Relaxed structures from a DFT study of SiCl adsorbed on Mo(110) precovered with 14.3 Si per nm²

They can include metastable forms and reference structures, such as a clean host or a free molecule. Learned potentials proposed many of the starting structures, and made any amorphous part.

A slab (ClMo64Si17), relaxed in rev-vdW-DF2 with the first 32 atoms held:
82
Lattice="10.9074 0 0 -3.6358 10.2836 0 0 0 25" pbc="T T F"
Mo 0 0 6
Mo 2.727 0 6
Mo 5.454 0 6
Mo 8.181 0 6
Mo -0.909 2.571 6
Mo 1.818 2.571 6
Mo 4.545 2.571 6
Mo 7.272 2.571 6
Mo -1.818 5.142 6
Mo 0.909 5.142 6
Mo 3.636 5.142 6
Mo 6.363 5.142 6
Mo -2.727 7.713 6
Mo 0 7.713 6
Mo 2.727 7.713 6
Mo 5.454 7.713 6
Mo 0.909 1.285 8.226
Mo 3.636 1.285 8.226
Mo 6.363 1.285 8.226
Mo 9.089 1.285 8.226
Mo 0 3.856 8.226
Mo 2.727 3.856 8.226
Mo 5.454 3.856 8.226
Mo 8.181 3.856 8.226
Mo -0.909 6.427 8.226
Mo 1.818 6.427 8.226
Mo 4.545 6.427 8.226
Mo 7.272 6.427 8.226
Mo -1.818 8.998 8.226
Mo 0.909 8.998 8.226
Mo 3.636 8.998 8.226
Mo 6.363 8.998 8.226
Mo -0.006 0.028 10.441
Mo -1.802 5.142 10.436
Mo 3.64 5.145 10.435
Mo 6.356 5.136 10.422
Mo -2.721 7.697 10.433
Mo 0.006 7.694 10.439
Mo 2.733 7.724 10.432
Mo 5.452 7.717 10.415
Mo 2.732 0.014 10.474
Mo 5.449 0.005 10.477
Mo 8.17 0.012 10.475
Mo 1.808 2.566 10.478
Mo 4.537 2.568 10.493
Mo 7.268 2.557 10.452
Mo 9.996 2.564 10.475
Mo 0.912 5.136 10.452
Mo 8.143 3.868 12.588
Mo 1.834 6.444 12.627
Mo 7.29 6.435 12.617
Mo 0.901 8.947 12.644
Mo -1.798 8.987 12.588
Mo 6.388 9.004 12.568
Mo 0.927 1.284 12.725
Mo 6.336 1.271 12.698
Mo -0.038 3.854 12.703
Mo 2.709 3.892 12.65
Mo 5.445 3.885 12.679
Mo -0.943 6.417 12.741
Mo 4.611 6.453 12.662
Mo 3.645 8.972 12.685
Mo 3.638 1.289 12.809
Mo 9.098 1.277 12.795
Si 7.49 2.624 14.731
Si 3.88 4.996 14.667
Si 1.112 5.156 14.723
Si 6.237 7.565 14.683
Si 1.643 10.269 14.71
Si 1.974 2.719 14.772
Si 9.35 4.344 14.824
Si -1.716 10.262 14.83
Si 7.753 0.124 14.855
Si -0.369 2.259 14.937
Si 5.09 2.805 14.902
Si 1.486 7.742 14.915
Si -0.841 8.03 14.855
Si 6.695 10.134 14.865
Si 8.374 6.455 15.033
Si 3.901 7.466 14.978
Si 3.597 1.275 15.958
Cl 3.601 1.226 18.038

A slab (ClMo64Si17), relaxed in rev-vdW-DF2 with the first 32 atoms held:
82
Lattice="10.9074 0 0 -3.6358 10.2836 0 0 0 25" pbc="T T F"
Mo 0 0 6
Mo 2.727 0 6
Mo 5.454 0 6
Mo 8.181 0 6
Mo -0.909 2.571 6
Mo 1.818 2.571 6
Mo 4.545 2.571 6
Mo 7.272 2.571 6
Mo -1.818 5.142 6
Mo 0.909 5.142 6
Mo 3.636 5.142 6
Mo 6.363 5.142 6
Mo -2.727 7.713 6
Mo 0 7.713 6
Mo 2.727 7.713 6
Mo 5.454 7.713 6
Mo 0.909 1.285 8.226
Mo 3.636 1.285 8.226
Mo 6.363 1.285 8.226
Mo 9.089 1.285 8.226
Mo 0 3.856 8.226
Mo 2.727 3.856 8.226
Mo 5.454 3.856 8.226
Mo 8.181 3.856 8.226
Mo -0.909 6.427 8.226
Mo 1.818 6.427 8.226
Mo 4.545 6.427 8.226
Mo 7.272 6.427 8.226
Mo -1.818 8.998 8.226
Mo 0.909 8.998 8.226
Mo 3.636 8.998 8.226
Mo 6.363 8.998 8.226
Mo -0.002 0.007 10.438
Mo 8.163 0.011 10.438
Mo 0.924 5.125 10.434
Mo -2.717 7.722 10.439
Mo 0.003 7.722 10.446
Mo 2.735 7.713 10.42
Mo 5.461 7.7 10.421
Mo 1.81 10.281 10.434
Mo 1.807 2.572 10.457
Mo 4.532 2.558 10.472
Mo 7.267 2.59 10.47
Mo 9.98 2.582 10.478
Mo 3.669 5.122 10.451
Mo 6.381 5.127 10.471
Mo -1.806 5.154 10.473
Mo -0.92 10.277 10.468
Mo 6.367 1.243 12.633
Mo -0.879 6.434 12.619
Mo 1.855 6.399 12.589
Mo 6.327 9.022 12.551
Mo 0.873 1.275 12.652
Mo 3.638 1.288 12.687
Mo 9.052 1.268 12.718
Mo 2.714 3.835 12.679
Mo 5.435 3.834 12.739
Mo 0.016 3.851 12.722
Mo 8.229 3.873 12.744
Mo 4.574 6.458 12.652
Mo 7.291 6.482 12.686
Mo 3.607 8.945 12.665
Mo 0.9 8.98 12.675
Mo -1.791 8.995 12.757
Si 6.604 5.011 14.583
Si 10.313 0.071 14.741
Si 7.322 2.466 14.716
Si 3.694 5.206 14.697
Si 7.622 0.042 14.835
Si 5.107 0.405 14.764
Si 1.614 2.77 14.8
Si 4.166 2.771 14.834
Si -1.329 5.038 14.819
Si 1.133 5.211 14.795
Si 1.7 7.636 14.821
Si 6.546 7.85 14.818
Si 1.762 0.406 14.917
Si 9.845 2.607 14.865
Si -2.029 7.328 14.857
Si 4.106 7.701 14.968
Si -0.28 8.948 15.103
Cl 6.509 5.139 16.678

A slab (ClMo64Si17), relaxed in rev-vdW-DF2 with the first 32 atoms held:
82
Lattice="10.9074 0 0 -3.6358 10.2836 0 0 0 25" pbc="T T F"
Mo 0 0 6
Mo 2.727 0 6
Mo 5.454 0 6
Mo 8.181 0 6
Mo -0.909 2.571 6
Mo 1.818 2.571 6
Mo 4.545 2.571 6
Mo 7.272 2.571 6
Mo -1.818 5.142 6
Mo 0.909 5.142 6
Mo 3.636 5.142 6
Mo 6.363 5.142 6
Mo -2.727 7.713 6
Mo 0 7.713 6
Mo 2.727 7.713 6
Mo 5.454 7.713 6
Mo 0.909 1.285 8.226
Mo 3.636 1.285 8.226
Mo 6.363 1.285 8.226
Mo 9.089 1.285 8.226
Mo 0 3.856 8.226
Mo 2.727 3.856 8.226
Mo 5.454 3.856 8.226
Mo 8.181 3.856 8.226
Mo -0.909 6.427 8.226
Mo 1.818 6.427 8.226
Mo 4.545 6.427 8.226
Mo 7.272 6.427 8.226
Mo -1.818 8.998 8.226
Mo 0.909 8.998 8.226
Mo 3.636 8.998 8.226
Mo 6.363 8.998 8.226
Mo -0.005 0.02 10.446
Mo 7.268 2.568 10.445
Mo -1.798 5.147 10.434
Mo 3.646 5.146 10.448
Mo 6.357 5.131 10.425
Mo 2.722 7.723 10.434
Mo 5.446 7.714 10.408
Mo 8.177 7.698 10.441
Mo 2.731 0.001 10.48
Mo 5.433 0.006 10.466
Mo 8.175 0.013 10.452
Mo 1.82 2.564 10.471
Mo 4.537 2.574 10.5
Mo 9.991 2.568 10.468
Mo 0.916 5.133 10.453
Mo -0.002 7.698 10.451
Mo 6.375 1.268 12.63
Mo 8.15 3.887 12.579
Mo 1.836 6.44 12.646
Mo 7.288 6.433 12.614
Mo 4.614 6.471 12.641
Mo -1.833 8.996 12.646
Mo 6.346 8.998 12.576
Mo 0.905 1.276 12.662
Mo -0.029 3.83 12.707
Mo 2.701 3.874 12.672
Mo 5.455 3.853 12.737
Mo -0.926 6.418 12.726
Mo 0.887 8.948 12.663
Mo 3.617 8.991 12.655
Mo 3.633 1.283 12.835
Mo 9.102 1.29 12.785
Si 3.815 5.174 14.572
Si 7.499 2.645 14.685
Si 0.991 5.213 14.725
Si 6.368 7.614 14.738
Si 7.123 10.075 14.728
Si 1.753 10.255 14.72
Si 7.89 0.093 14.808
Si 5.133 2.375 14.83
Si 1.929 2.601 14.759
Si 9.363 4.332 14.836
Si 2.312 0.096 14.859
Si 1.553 7.749 14.946
Si 4.001 7.687 14.935
Si -0.762 8.063 14.894
Si -0.394 2.184 14.953
Si 8.457 6.486 15.012
Si 3.551 3.526 16.206
Cl 3.586 3.73 18.263

A slab (ClMo64Si17), relaxed in rev-vdW-DF2 with the first 32 atoms held:
82
Lattice="10.9074 0 0 -3.6358 10.2836 0 0 0 25" pbc="T T F"
Mo 0 0 6
Mo 2.727 0 6
Mo 5.454 0 6
Mo 8.181 0 6
Mo -0.909 2.571 6
Mo 1.818 2.571 6
Mo 4.545 2.571 6
Mo 7.272 2.571 6
Mo -1.818 5.142 6
Mo 0.909 5.142 6
Mo 3.636 5.142 6
Mo 6.363 5.142 6
Mo -2.727 7.713 6
Mo 0 7.713 6
Mo 2.727 7.713 6
Mo 5.454 7.713 6
Mo 0.909 1.285 8.226
Mo 3.636 1.285 8.226
Mo 6.363 1.285 8.226
Mo 9.089 1.285 8.226
Mo 0 3.856 8.226
Mo 2.727 3.856 8.226
Mo 5.454 3.856 8.226
Mo 8.181 3.856 8.226
Mo -0.909 6.427 8.226
Mo 1.818 6.427 8.226
Mo 4.545 6.427 8.226
Mo 7.272 6.427 8.226
Mo -1.818 8.998 8.226
Mo 0.909 8.998 8.226
Mo 3.636 8.998 8.226
Mo 6.363 8.998 8.226
Mo -0.006 0.02 10.439
Mo 8.168 0.007 10.447
Mo 7.269 2.568 10.45
Mo -1.793 5.142 10.447
Mo 3.646 5.136 10.447
Mo 6.354 5.134 10.428
Mo 2.731 7.716 10.432
Mo 5.448 7.709 10.409
Mo 8.184 7.7 10.442
Mo 2.72 0.004 10.472
Mo 5.436 0.007 10.461
Mo -0.902 2.57 10.461
Mo 1.828 2.561 10.477
Mo 4.546 2.569 10.489
Mo 0.912 5.136 10.458
Mo -0.001 7.701 10.457
Mo 8.156 3.87 12.588
Mo 1.845 6.422 12.631
Mo 7.301 6.432 12.6
Mo -1.815 9.001 12.648
Mo 0.903 8.957 12.636
Mo 6.367 8.998 12.577
Mo 0.901 1.275 12.714
Mo 6.374 1.264 12.672
Mo 9.109 1.288 12.73
Mo -0.002 3.834 12.707
Mo 2.705 3.882 12.672
Mo 5.408 3.901 12.729
Mo 4.609 6.494 12.689
Mo 3.628 8.968 12.651
Mo 3.623 1.316 12.787
Mo -0.926 6.415 12.751
Si 7.015 2.967 14.579
Si 8.038 0.031 14.672
Si 5.045 0.174 14.662
Si 3.694 5.242 14.692
Si 6.332 7.521 14.696
Si 7.208 10.008 14.742
Si -1.529 4.338 14.809
Si 1.134 5.128 14.767
Si 2.394 0.148 14.887
Si -0.56 2.107 14.899
Si 1.832 2.648 14.851
Si 4.358 2.884 14.856
Si 1.552 7.769 14.869
Si -0.767 8.081 14.907
Si 8.47 6.491 15.019
Si 3.996 7.741 15.004
Si 6.572 1.234 16.079
Cl 6.555 1.254 18.149
